Relaxed structures: BaBi2S6

In BaBi2S6, a fraction x of the Ba atoms was replaced by Sr. Every composition used one cell of 18 atoms with 2 of these sites, and the atoms and the lattice relaxed.

BaBi2S6 (C2/m), relaxed in HSE06:
{"group": "C2/m", "cell": {"a": 6.692, "b": 11.594, "c": 6.941, "beta": 90.03}, "sites": [["Ba", "2a", 0, 0, 0], ["Bi", "4h", 0, 0.3334, 0.5], ["S", "4i", 0.1184, 0.5, 0.2771], ["S", "8j", 0.1909, 0.191, 0.2768]]}

BaBi2S6 (C2/m), relaxed in PBEsol:
{"group": "C2/m", "cell": {"a": 6.687, "b": 11.581, "c": 6.794, "beta": 90.01}, "sites": [["Ba", "2a", 0, 0, 0], ["Bi", "4h", 0, 0.3333, 0.5], ["S", "4i", 0.1154, 0.5, 0.7342], ["S", "8j", 0.1923, 0.1923, 0.7342]]}

BaBi2S6 (started in C2/m), relaxed in r2SCAN:
{"group": "P-31m", "cell": {"a": 6.729, "c": 6.929}, "sites": [["Ba", "1a", 0, 0, 0], ["Bi", "2d", "1/3", "2/3", 0.5], ["S", "6k", 0, 0.382, 0.273]]}

BaSrBi4S12 (C2/m), relaxed in PBEsol:
{"group": "C2/m", "cell": {"a": 14.474, "b": 11.791, "c": 6.55, "beta": 115.14}, "sites": [["Ba", "2d", 0, 0.5, 0.5], ["Bi", "8j", 0.2493, 0.1636, 0.7468], ["S", "4i", 0.1218, 0.5, 0.0338], ["S", "4i", 0.1328, 0, 0.5009], ["S", "8j", 0.124, 0.2986, 0.4343], ["S", "8j", 0.1337, 0.1844, 0.9582], ["Sr", "2a", 0, 0, 0]]}

BaSrBi4S12 (C2/m), relaxed in r2SCAN:
{"group": "C2/m", "cell": {"a": 15.039, "b": 11.637, "c": 6.701, "beta": 116.45}, "sites": [["Ba", "2d", 0, 0.5, 0.5], ["Bi", "8j", 0.2464, 0.1664, 0.7458], ["S", "4i", 0.1317, 0, 0.5018], ["S", "4i", 0.1347, 0.5, 0.0234], ["S", "8j", 0.1325, 0.308, 0.4372], ["S", "8j", 0.134, 0.1876, 0.9496], ["Sr", "2a", 0, 0, 0]]}
